Relaxed structures from a DFT study of interstitial O at the I2 stacking fault on (0001) in Zr (P63/mmc)

They can include metastable forms and reference structures, such as a clean host or a free molecule. Learned potentials proposed many of the starting structures, and made any amorphous part.

A guest at one site (OZr120), relaxed in r2SCAN:
121
Lattice="9.7341 -5.62 0 0 11.24 0 -1.6224 -0.9367 25.819" pbc="T T T"
Zr 6.488 -3.745 2.547
Zr 8.109 -0.939 2.547
Zr 6.488 1.875 2.547
Zr 4.867 4.682 2.547
Zr 0 7.492 2.547
Zr 3.241 7.492 2.547
Zr 1.621 -0.937 2.561
Zr 4.862 -0.935 2.552
Zr -0.002 1.873 2.561
Zr 3.242 1.872 2.561
Zr 1.621 4.679 2.552
Zr 8.114 4.685 2.552
Zr 4.864 -2.815 5.118
Zr 8.101 -2.806 5.124
Zr -0.009 -0.005 5.146
Zr 3.25 -0.005 5.145
Zr 6.491 0.002 5.118
Zr 1.621 2.818 5.145
Zr 4.874 2.814 5.125
Zr 8.111 2.806 5.118
Zr -0.006 5.62 5.118
Zr 3.247 5.62 5.118
Zr 6.485 5.622 5.118
Zr 1.621 8.419 5.124
Zr 6.483 -3.755 7.703
Zr 1.617 -0.925 7.719
Zr 4.88 -0.95 7.701
Zr 8.11 -0.936 7.704
Zr 0.007 1.863 7.719
Zr 3.226 1.863 7.719
Zr 6.486 1.865 7.704
Zr 1.617 4.701 7.701
Zr 4.858 4.685 7.704
Zr 8.089 4.67 7.703
Zr -0.01 7.492 7.703
Zr 3.244 7.492 7.704
O 1.617 0.934 8.971
Zr 4.854 -2.805 10.307
Zr 8.079 -2.798 10.312
Zr 0.001 0.001 10.323
Zr 3.233 0.001 10.323
Zr 6.474 -0.001 10.308
Zr 1.617 2.8 10.323
Zr 4.888 2.823 10.311
Zr 8.113 2.815 10.309
Zr -0.002 5.606 10.307
Zr 3.236 5.608 10.308
Zr 6.494 5.619 10.309
Zr 1.616 8.396 10.312
Zr 8.12 -4.685 12.893
Zr 3.253 -1.866 12.893
Zr 6.497 -1.871 12.898
Zr 4.87 0.935 12.892
Zr 8.118 0.94 12.884
Zr 6.492 3.748 12.898
Zr 0.011 3.751 12.893
Zr 3.244 3.75 12.892
Zr 1.628 6.562 12.898
Zr 4.873 6.561 12.884
Zr 0.003 9.375 12.893
Zr 1.628 0.94 12.956
Zr 6.493 -3.747 15.482
Zr 1.629 -0.943 15.494
Zr 4.869 -0.93 15.483
Zr 8.12 -0.928 15.482
Zr -0.002 1.882 15.494
Zr 3.261 1.883 15.493
Zr 6.499 1.873 15.483
Zr 1.629 4.682 15.483
Zr 4.871 4.692 15.483
Zr 8.123 4.69 15.483
Zr 0.001 7.497 15.482
Zr 3.256 7.497 15.482
Zr 8.111 -4.683 18.072
Zr 3.25 -1.874 18.072
Zr 6.492 -1.872 18.067
Zr 1.624 0.938 18.073
Zr 4.872 0.937 18.072
Zr 8.115 0.938 18.071
Zr 6.491 3.748 18.067
Zr 0.002 3.752 18.072
Zr 3.248 3.751 18.072
Zr 1.625 6.559 18.067
Zr 4.87 6.559 18.071
Zr 0 9.366 18.072
Zr 6.492 -3.744 20.641
Zr 1.625 -0.935 20.642
Zr 4.87 -0.936 20.642
Zr 8.113 -0.935 20.642
Zr 0.002 1.875 20.642
Zr 3.246 1.874 20.642
Zr 6.492 1.876 20.641
Zr 1.625 4.686 20.642
Zr 4.871 4.684 20.641
Zr 8.113 4.684 20.642
Zr 0.003 7.494 20.641
Zr 3.246 7.494 20.642
Zr 8.112 -4.684 23.221
Zr 3.244 -1.872 23.22
Zr 6.489 -1.873 23.219
Zr 1.621 0.936 23.22
Zr 4.867 0.937 23.219
Zr 8.112 0.937 23.219
Zr 0 3.746 23.22
Zr 3.245 3.747 23.219
Zr 6.49 3.747 23.22
Zr 1.622 6.557 23.219
Zr 4.867 6.557 23.219
Zr -0.001 9.368 23.221
Zr 3.246 -3.745 25.793
Zr 6.494 -3.748 25.794
Zr -1.621 -0.936 25.8
Zr 1.622 -0.935 25.799
Zr 4.867 -0.936 25.793
Zr 0.001 1.872 25.799
Zr 3.242 1.872 25.795
Zr 6.49 1.875 25.793
Zr -1.621 4.684 25.793
Zr 1.623 4.684 25.793
Zr 4.869 4.683 25.793
Zr 0.001 7.498 25.794

A guest at one site (OZr120), relaxed in r2SCAN:
121
Lattice="9.7341 -5.62 0 0 11.24 0 -1.6224 -0.9367 25.819" pbc="T T T"
Zr 6.489 -3.747 2.55
Zr -0.001 7.493 2.55
Zr 1.621 -0.939 2.553
Zr 4.867 -0.938 2.553
Zr 8.11 -0.937 2.559
Zr -0.003 1.873 2.553
Zr 3.242 1.872 2.559
Zr 6.49 1.873 2.553
Zr 1.621 4.683 2.553
Zr 4.867 4.684 2.553
Zr 8.111 4.683 2.559
Zr 3.243 7.492 2.559
Zr 4.873 -2.813 5.124
Zr 8.105 -2.816 5.124
Zr 0.007 0.004 5.129
Zr 3.243 -0.017 5.122
Zr 6.48 0.004 5.128
Zr 1.607 2.817 5.122
Zr 4.878 2.816 5.121
Zr 8.116 2.805 5.123
Zr 0 5.626 5.124
Zr 3.243 5.61 5.128
Zr 6.487 5.626 5.123
Zr 1.614 8.427 5.124
Zr 6.484 -3.749 7.721
Zr 1.613 -0.945 7.72
Zr 4.865 -0.944 7.72
Zr 8.113 -0.944 7.707
Zr -0.012 1.869 7.72
Zr 3.239 1.87 7.659
Zr 6.491 1.869 7.718
Zr 1.615 4.685 7.72
Zr 4.865 4.687 7.718
Zr 8.101 4.677 7.707
Zr -0.004 7.49 7.721
Zr 3.239 7.498 7.707
Zr 4.859 -2.8 10.298
Zr 8.119 -2.816 10.298
Zr -0.031 -0.018 10.305
Zr 3.241 0.008 10.295
Zr 6.513 -0.018 10.303
Zr 1.627 2.802 10.295
Zr 4.857 2.804 10.291
Zr 8.096 2.804 10.297
Zr 0.005 5.608 10.298
Zr 3.241 5.649 10.303
Zr 6.476 5.609 10.297
Zr 1.621 8.439 10.298
O 3.245 1.873 11.599
Zr 8.129 -4.677 12.902
Zr 3.25 -1.902 12.896
Zr 6.486 -1.861 12.901
Zr 1.633 0.943 12.908
Zr 4.863 0.945 12.904
Zr 8.106 0.943 12.901
Zr 3.25 3.739 12.904
Zr -0.022 3.765 12.896
Zr 6.521 3.765 12.894
Zr 1.631 6.547 12.901
Zr 4.869 6.548 12.901
Zr 0.014 9.378 12.902
Zr 6.495 -3.743 15.478
Zr 1.626 -0.94 15.481
Zr 4.876 -0.938 15.479
Zr 8.112 -0.929 15.492
Zr -0.001 1.878 15.481
Zr 3.252 1.877 15.54
Zr 6.502 1.878 15.479
Zr 1.625 4.691 15.479
Zr 4.878 4.692 15.479
Zr 8.124 4.69 15.492
Zr 0.006 7.496 15.478
Zr 3.251 7.489 15.492
Zr 8.109 -4.678 18.076
Zr 3.247 -1.863 18.071
Zr 6.49 -1.879 18.075
Zr 1.612 0.931 18.077
Zr 4.884 0.93 18.077
Zr 8.12 0.943 18.075
Zr 0.01 3.743 18.071
Zr 6.484 3.743 18.07
Zr 3.248 3.764 18.077
Zr 1.618 6.56 18.075
Zr 4.877 6.56 18.075
Zr 0.003 9.361 18.076
Zr 6.491 -3.746 20.649
Zr 1.624 -0.937 20.646
Zr 4.87 -0.936 20.646
Zr 8.115 -0.936 20.64
Zr 0 1.874 20.646
Zr 3.248 1.875 20.639
Zr 6.494 1.874 20.646
Zr 1.624 4.685 20.646
Zr 4.87 4.686 20.646
Zr 8.114 4.684 20.64
Zr 0.002 7.494 20.649
Zr 3.247 7.495 20.64
Zr 8.112 -4.686 23.222
Zr 3.245 -1.876 23.221
Zr 6.492 -1.872 23.221
Zr 1.625 0.938 23.219
Zr 4.864 0.938 23.222
Zr 8.112 0.934 23.222
Zr -0.002 3.748 23.221
Zr 3.245 3.743 23.222
Zr 6.492 3.748 23.22
Zr 1.625 6.557 23.221
Zr 4.865 6.558 23.222
Zr -0.002 9.368 23.222
Zr 6.491 -3.743 25.796
Zr 1.624 -0.933 25.796
Zr 4.87 -0.938 25.796
Zr 8.111 -0.938 25.797
Zr 0.004 1.872 25.796
Zr 3.243 1.872 25.798
Zr 6.49 1.876 25.795
Zr 1.623 4.686 25.796
Zr 4.87 4.682 25.795
Zr 8.111 4.683 25.798
Zr 0.004 7.493 25.796
Zr 3.243 7.493 25.797

A guest at one site (OZr120), relaxed in r2SCAN:
121
Lattice="9.7341 -5.62 0 0 11.24 0 -1.6224 -0.9367 25.819" pbc="T T T"
Zr 6.487 -3.748 2.543
Zr 1.621 -0.938 2.544
Zr 4.865 -0.937 2.544
Zr 8.111 -0.938 2.542
Zr -0.002 1.872 2.544
Zr 3.243 1.872 2.543
Zr 6.488 1.872 2.543
Zr 1.621 4.681 2.544
Zr 4.865 4.682 2.543
Zr 8.111 4.683 2.543
Zr -0.002 7.492 2.543
Zr 3.243 7.493 2.542
Zr 4.865 -2.816 5.109
Zr 8.103 -2.806 5.112
Zr -0.005 -0.003 5.117
Zr 3.247 -0.003 5.116
Zr 6.493 0.001 5.109
Zr 1.621 2.813 5.116
Zr 4.872 2.813 5.111
Zr 8.111 2.805 5.109
Zr -0.006 5.62 5.109
Zr 3.248 5.622 5.109
Zr 6.485 5.621 5.109
Zr 1.621 8.42 5.112
Zr 6.486 -3.76 7.7
Zr 1.617 -0.957 7.668
Zr 4.888 -0.956 7.676
Zr 8.116 -0.938 7.7
Zr -0.02 1.879 7.668
Zr 3.253 1.878 7.667
Zr 6.481 1.86 7.699
Zr 1.617 4.711 7.676
Zr 4.851 4.683 7.699
Zr 8.079 4.664 7.678
Zr -0.013 7.497 7.7
Zr 3.246 7.498 7.7
Zr 4.895 -2.838 10.297
Zr 8.091 -2.804 10.294
Zr -0.046 -0.027 10.272
Zr 3.281 -0.028 10.266
Zr 6.522 -0.02 10.296
Zr 4.878 2.816 10.292
Zr 8.073 2.78 10.296
Zr 1.616 2.855 10.266
Zr 6.444 5.601 10.296
Zr -0.01 5.658 10.297
Zr 3.244 5.658 10.296
Zr 1.617 8.409 10.294
O 1.62 0.935 10.962
Zr 8.082 -4.685 12.914
Zr 3.272 -1.896 12.914
Zr 6.505 -1.876 12.902
Zr 4.906 0.934 12.912
Zr 8.117 0.94 12.907
Zr 6.485 3.744 12.901
Zr -0.005 3.781 12.914
Zr 3.262 3.782 12.912
Zr 1.628 6.572 12.902
Zr 4.872 6.56 12.907
Zr -0.016 9.342 12.914
Zr 1.626 0.939 12.996
Zr 6.486 -3.744 15.492
Zr 1.628 -0.971 15.53
Zr 4.867 -0.93 15.494
Zr 8.113 -0.926 15.491
Zr -0.027 1.895 15.53
Zr 3.282 1.895 15.529
Zr 6.503 1.877 15.49
Zr 1.628 4.679 15.494
Zr 4.877 4.694 15.49
Zr 8.123 4.69 15.495
Zr 0.001 7.489 15.492
Zr 3.255 7.489 15.491
Zr 8.107 -4.686 18.083
Zr 3.254 -1.876 18.083
Zr 6.496 -1.874 18.071
Zr 1.624 0.938 18.057
Zr 4.877 0.935 18.082
Zr 8.114 0.938 18.084
Zr 6.488 3.746 18.072
Zr 0.002 3.756 18.083
Zr 3.248 3.756 18.082
Zr 1.625 6.562 18.071
Zr 4.869 6.558 18.084
Zr -0.004 9.364 18.083
Zr 6.49 -3.741 20.647
Zr 1.624 -0.931 20.647
Zr 4.873 -0.938 20.647
Zr 8.109 -0.938 20.647
Zr 0.006 1.871 20.647
Zr 3.243 1.872 20.646
Zr 6.492 1.879 20.647
Zr 1.624 4.689 20.647
Zr 4.873 4.682 20.647
Zr 8.109 4.682 20.647
Zr 0.005 7.49 20.647
Zr 3.242 7.491 20.647
Zr 8.112 -4.683 23.218
Zr 3.244 -1.872 23.218
Zr 6.489 -1.874 23.221
Zr 1.622 0.936 23.22
Zr 4.867 0.937 23.217
Zr 8.111 0.936 23.219
Zr 0 3.745 23.218
Zr 3.245 3.746 23.217
Zr 6.489 3.746 23.221
Zr 1.622 6.556 23.221
Zr 4.867 6.556 23.219
Zr 0.001 9.366 23.218
Zr 3.245 -3.745 25.789
Zr 6.49 -3.747 25.791
Zr -1.62 -0.935 25.79
Zr 1.623 -0.936 25.79
Zr 4.867 -0.936 25.789
Zr 0.001 1.873 25.79
Zr 3.246 1.874 25.789
Zr 6.49 1.873 25.79
Zr -1.621 4.683 25.789
Zr 1.624 4.683 25.789
Zr 4.867 4.684 25.79
Zr 0 7.494 25.791

A guest at one site (OZr120), relaxed in r2SCAN:
121
Lattice="9.7341 -5.62 0 0 11.24 0 -1.6224 -0.9367 25.819" pbc="T T T"
Zr 1.611 -0.931 2.543
Zr 4.869 -0.948 2.541
Zr 8.122 -0.929 2.54
Zr -0.001 1.862 2.543
Zr 6.477 1.878 2.541
Zr 1.612 4.692 2.541
Zr 4.865 4.672 2.541
Zr 8.121 4.689 2.542
Zr 3.256 7.499 2.54
Zr 6.481 -3.742 2.554
Zr 3.252 1.878 2.552
Zr -0.001 7.485 2.554
Zr -0.002 0 5.032
Zr 4.862 -2.809 5.131
Zr 8.108 -2.8 5.116
Zr 3.253 -0.003 5.115
Zr 6.488 -0.001 5.098
Zr 1.623 2.82 5.115
Zr 4.868 2.811 5.131
Zr 8.102 2.803 5.115
Zr -0.002 5.616 5.131
Zr 3.243 5.621 5.098
Zr 6.478 5.616 5.115
Zr 1.629 8.422 5.116
Zr 6.491 -3.752 7.724
Zr 1.759 -1.02 7.708
Zr 4.918 -0.935 7.719
Zr 8.077 -0.893 7.721
Zr 6.46 1.822 7.72
Zr 3.233 1.867 7.723
Zr -0.004 2.034 7.708
Zr 7.967 4.6 7.708
Zr 1.649 4.728 7.719
Zr 4.807 4.685 7.72
Zr 3.265 7.442 7.721
Zr -0.005 7.498 7.724
O -0.004 -0.002 8.01
Zr -0.004 -0.001 10.211
Zr 4.865 -2.814 10.296
Zr 8.107 -2.79 10.324
Zr 3.259 -0.015 10.322
Zr 6.484 -0.002 10.343
Zr 1.616 2.831 10.322
Zr 4.859 2.806 10.295
Zr 8.088 2.797 10.323
Zr -0.005 5.621 10.296
Zr 3.24 5.618 10.343
Zr 6.466 5.607 10.323
Zr 1.637 8.417 10.324
Zr 8.129 -4.686 12.896
Zr 3.256 -1.87 12.911
Zr 6.489 -1.869 12.906
Zr 1.618 0.935 12.894
Zr 4.878 0.949 12.905
Zr 8.124 0.935 12.906
Zr 6.491 3.748 12.91
Zr 0.008 3.756 12.911
Zr 3.26 3.751 12.905
Zr 1.625 6.555 12.906
Zr 4.871 6.569 12.906
Zr 0.006 9.384 12.896
Zr 6.5 -3.744 15.482
Zr 1.629 -0.932 15.484
Zr 4.875 -0.93 15.488
Zr 8.118 -0.932 15.487
Zr 0.007 1.878 15.484
Zr 3.248 1.876 15.48
Zr 6.497 1.876 15.488
Zr 1.631 4.689 15.488
Zr 4.873 4.689 15.488
Zr 8.119 4.688 15.483
Zr 0.007 7.502 15.482
Zr 3.251 7.497 15.487
Zr 8.116 -4.683 18.068
Zr 3.248 -1.873 18.071
Zr 6.495 -1.871 18.069
Zr 1.628 0.941 18.07
Zr 4.867 0.942 18.069
Zr 8.117 0.937 18.07
Zr 3.249 3.745 18.069
Zr 0.001 3.75 18.071
Zr 6.495 3.751 18.07
Zr 1.627 6.561 18.069
Zr 4.869 6.562 18.07
Zr 0.002 9.371 18.068
Zr 6.492 -3.745 20.637
Zr 1.626 -0.934 20.638
Zr 4.87 -0.935 20.635
Zr 8.114 -0.935 20.643
Zr 0.003 1.876 20.638
Zr 3.246 1.875 20.643
Zr 6.492 1.875 20.637
Zr 1.625 4.686 20.635
Zr 4.869 4.686 20.637
Zr 8.114 4.686 20.641
Zr 0.002 7.496 20.637
Zr 3.247 7.495 20.643
Zr 8.113 -4.674 23.212
Zr 3.246 -1.866 23.214
Zr 6.485 -1.875 23.214
Zr 1.618 0.935 23.217
Zr 4.873 0.935 23.213
Zr 8.112 0.944 23.217
Zr 0.006 3.745 23.214
Zr 6.483 3.744 23.213
Zr 3.245 3.754 23.213
Zr 1.618 6.555 23.214
Zr 4.873 6.555 23.217
Zr 0.008 9.364 23.212
Zr 3.245 -3.745 25.782
Zr 6.488 -3.746 25.793
Zr 1.625 -0.934 25.793
Zr 4.868 -0.935 25.787
Zr 8.113 -0.936 25.782
Zr 0.003 1.875 25.793
Zr 3.247 1.875 25.782
Zr 6.491 1.872 25.794
Zr 1.624 4.684 25.787
Zr 4.866 4.686 25.794
Zr 8.113 4.685 25.76
Zr -0.001 7.493 25.793

A guest at one site (OZr120), relaxed in r2SCAN:
121
Lattice="9.7341 -5.62 0 0 11.24 0 -1.6224 -0.9367 25.819" pbc="T T T"
Zr 6.488 -3.751 2.565
Zr 1.62 -0.947 2.551
Zr 4.874 -0.943 2.56
Zr 8.112 -0.937 2.565
Zr -0.01 1.876 2.551
Zr 3.25 1.876 2.55
Zr 6.487 1.869 2.565
Zr 1.621 4.692 2.56
Zr 4.863 4.683 2.565
Zr 8.101 4.677 2.56
Zr -0.004 7.493 2.565
Zr 3.245 7.494 2.565
Zr 4.866 -2.812 5.138
Zr 8.111 -2.813 5.135
Zr -0.002 -0.002 5.13
Zr 3.242 -0.002 5.129
Zr 6.487 -0.002 5.138
Zr 1.62 2.808 5.129
Zr 4.863 2.807 5.135
Zr 8.109 2.808 5.138
Zr -0.002 5.619 5.138
Zr 3.242 5.618 5.138
Zr 6.487 5.618 5.138
Zr 1.62 8.43 5.135
Zr 6.484 -3.751 7.721
Zr 1.617 -0.939 7.718
Zr 4.858 -0.939 7.72
Zr 8.105 -0.941 7.721
Zr -0.005 1.869 7.718
Zr 3.238 1.869 7.718
Zr 6.483 1.869 7.721
Zr 1.616 4.676 7.72
Zr 4.861 4.679 7.721
Zr 8.108 4.681 7.72
Zr -0.007 7.49 7.721
Zr 3.238 7.489 7.721
Zr 4.86 -2.813 10.305
Zr 8.106 -2.814 10.305
Zr -0.005 -0.004 10.304
Zr 3.238 -0.003 10.305
Zr 6.483 -0.004 10.306
Zr 1.617 2.805 10.305
Zr 4.861 2.806 10.304
Zr 8.106 2.806 10.306
Zr -0.006 5.615 10.305
Zr 3.239 5.616 10.306
Zr 6.483 5.616 10.306
Zr 1.616 8.427 10.305
Zr 8.118 -4.681 12.895
Zr 3.25 -1.87 12.895
Zr 6.496 -1.871 12.894
Zr 1.628 0.939 12.896
Zr 4.873 0.939 12.894
Zr 8.118 0.94 12.894
Zr 0.006 3.749 12.895
Zr 6.496 3.75 12.896
Zr 3.251 3.75 12.894
Zr 1.628 6.561 12.894
Zr 4.873 6.56 12.894
Zr 0.006 9.371 12.895
Zr 6.499 -3.745 15.48
Zr 1.627 -0.933 15.482
Zr 4.873 -0.933 15.479
Zr 8.119 -0.933 15.479
Zr 0.006 1.875 15.482
Zr 3.249 1.875 15.48
Zr 6.496 1.877 15.479
Zr 1.629 4.686 15.479
Zr 4.874 4.686 15.479
Zr 8.119 4.687 15.482
Zr 0.006 7.5 15.48
Zr 3.252 7.497 15.479
Zr 8.114 -4.683 18.071
Zr 3.245 -1.871 18.065
Zr 6.491 -1.872 18.061
Zr 1.625 0.937 18.07
Zr 4.87 0.938 18.062
Zr 8.114 0.937 18.062
Zr 0.003 3.745 18.065
Zr 3.248 3.747 18.062
Zr 6.494 3.749 18.065
Zr 1.624 6.557 18.061
Zr 4.869 6.558 18.062
Zr 0.002 9.368 18.071
Zr 6.483 -3.741 20.64
Zr 1.632 -0.94 20.649
Zr 4.869 -0.933 20.635
Zr 8.112 -0.938 20.635
Zr 0.002 1.883 20.649
Zr 3.256 1.879 20.64
Zr 6.494 1.873 20.635
Zr 1.627 4.683 20.635
Zr 4.869 4.686 20.635
Zr 8.107 4.68 20.65
Zr 0.002 7.484 20.64
Zr 3.244 7.493 20.635
Zr 8.122 -4.689 23.215
Zr 3.253 -1.879 23.208
Zr 6.489 -1.873 23.212
Zr 1.612 0.93 23.213
Zr 4.868 0.936 23.212
Zr 8.111 0.935 23.212
Zr 3.245 3.747 23.212
Zr 6.481 3.742 23.208
Zr 0 3.756 23.208
Zr 1.623 6.556 23.212
Zr 4.866 6.556 23.212
Zr 0 9.378 23.215
O 0 0 24.509
Zr 6.481 -3.742 25.811
Zr -1.612 -0.931 25.806
Zr 1.613 -0.931 25.804
Zr 4.868 -0.937 25.807
Zr 8.111 -0.936 25.807
Zr 0 1.862 25.804
Zr 3.253 1.878 25.811
Zr 6.489 1.872 25.807
Zr 1.623 4.684 25.807
Zr 4.866 4.683 25.807
Zr 0 7.483 25.811
Zr 3.245 7.492 25.807

A guest at one site (OZr120), relaxed in r2SCAN:
121
Lattice="9.7341 -5.62 0 0 11.24 0 -1.6224 -0.9367 25.819" pbc="T T T"
O 3.245 1.873 0.233
Zr 8.114 -0.938 2.538
Zr 3.245 1.872 2.455
Zr 8.11 4.681 2.537
Zr 3.245 7.495 2.538
Zr 6.488 -3.747 2.59
Zr 1.616 -0.949 2.584
Zr 4.873 -0.949 2.583
Zr -0.013 1.873 2.584
Zr 6.501 1.873 2.583
Zr 1.616 4.693 2.583
Zr 4.873 4.693 2.583
Zr 0 7.492 2.59
Zr 4.848 -2.823 5.144
Zr 8.109 -2.791 5.142
Zr -0.022 -0.013 5.144
Zr 3.243 0.026 5.129
Zr 6.508 -0.013 5.143
Zr 1.645 2.794 5.129
Zr 4.842 2.795 5.129
Zr 8.112 2.829 5.142
Zr -0.02 5.609 5.144
Zr 3.243 5.642 5.143
Zr 6.507 5.609 5.142
Zr 1.638 8.417 5.142
Zr 6.485 -3.752 7.721
Zr 1.62 -0.94 7.718
Zr 4.86 -0.938 7.719
Zr 8.107 -0.941 7.734
Zr -0.003 1.871 7.718
Zr 3.24 1.87 7.718
Zr 6.484 1.87 7.718
Zr 1.618 4.676 7.719
Zr 4.862 4.679 7.718
Zr 8.105 4.679 7.734
Zr -0.006 7.491 7.721
Zr 3.24 7.49 7.734
Zr 4.867 -2.81 10.307
Zr 8.105 -2.815 10.308
Zr -0.002 -0.002 10.306
Zr 3.237 -0.004 10.304
Zr 6.482 -0.005 10.307
Zr 1.616 2.804 10.304
Zr 4.866 2.808 10.302
Zr 8.104 2.804 10.308
Zr 0.001 5.618 10.307
Zr 3.237 5.615 10.307
Zr 6.481 5.615 10.308
Zr 1.615 8.425 10.308
Zr 8.12 -4.68 12.891
Zr 3.254 -1.867 12.89
Zr 6.499 -1.87 12.903
Zr 1.63 0.94 12.9
Zr 4.876 0.94 12.888
Zr 8.121 0.94 12.889
Zr 6.497 3.75 12.902
Zr 0.011 3.75 12.89
Zr 3.253 3.751 12.888
Zr 1.631 6.562 12.903
Zr 4.876 6.562 12.889
Zr 0.008 9.371 12.891
Zr 6.498 -3.755 15.478
Zr 1.63 -0.948 15.476
Zr 4.864 -0.926 15.48
Zr 8.131 -0.927 15.477
Zr -0.005 1.884 15.476
Zr 3.266 1.885 15.475
Zr 6.497 1.864 15.477
Zr 1.631 4.674 15.48
Zr 4.864 4.693 15.477
Zr 8.13 4.693 15.48
Zr -0.003 7.503 15.478
Zr 3.263 7.504 15.477
Zr 1.627 0.939 18.033
Zr 8.117 -4.684 18.071
Zr 3.249 -1.872 18.07
Zr 6.495 -1.872 18.051
Zr 4.871 0.938 18.071
Zr 8.116 0.938 18.064
Zr 0.004 3.749 18.07
Zr 3.249 3.748 18.071
Zr 6.494 3.749 18.051
Zr 1.627 6.559 18.051
Zr 4.871 6.559 18.064
Zr 0.003 9.37 18.071
Zr 6.491 -3.727 20.628
Zr 1.626 -0.911 20.634
Zr 4.884 -0.944 20.64
Zr 8.097 -0.945 20.629
Zr 0.024 1.862 20.634
Zr 3.227 1.862 20.636
Zr 6.493 1.894 20.628
Zr 1.625 4.701 20.64
Zr 4.887 4.675 20.628
Zr 8.101 4.676 20.642
Zr 0.019 7.484 20.628
Zr 3.231 7.484 20.629
Zr 8.106 -4.679 23.202
Zr 3.246 -1.88 23.202
Zr 6.491 -1.874 23.236
Zr 1.623 0.936 23.16
Zr 4.875 0.939 23.202
Zr 8.113 0.937 23.184
Zr 6.488 3.745 23.235
Zr -0.005 3.75 23.202
Zr 3.252 3.751 23.202
Zr 1.623 6.557 23.236
Zr 4.868 6.556 23.184
Zr 0.002 9.358 23.202
Zr 6.442 -3.767 25.797
Zr 1.621 -1.109 25.798
Zr -1.601 -0.925 25.806
Zr 4.847 -0.925 25.806
Zr 8.106 -0.886 25.796
Zr 6.538 1.853 25.796
Zr -0.149 1.957 25.798
Zr 3.393 1.958 25.798
Zr 1.623 4.659 25.806
Zr 4.875 4.734 25.796
Zr -0.041 7.461 25.797
Zr 3.286 7.461 25.796
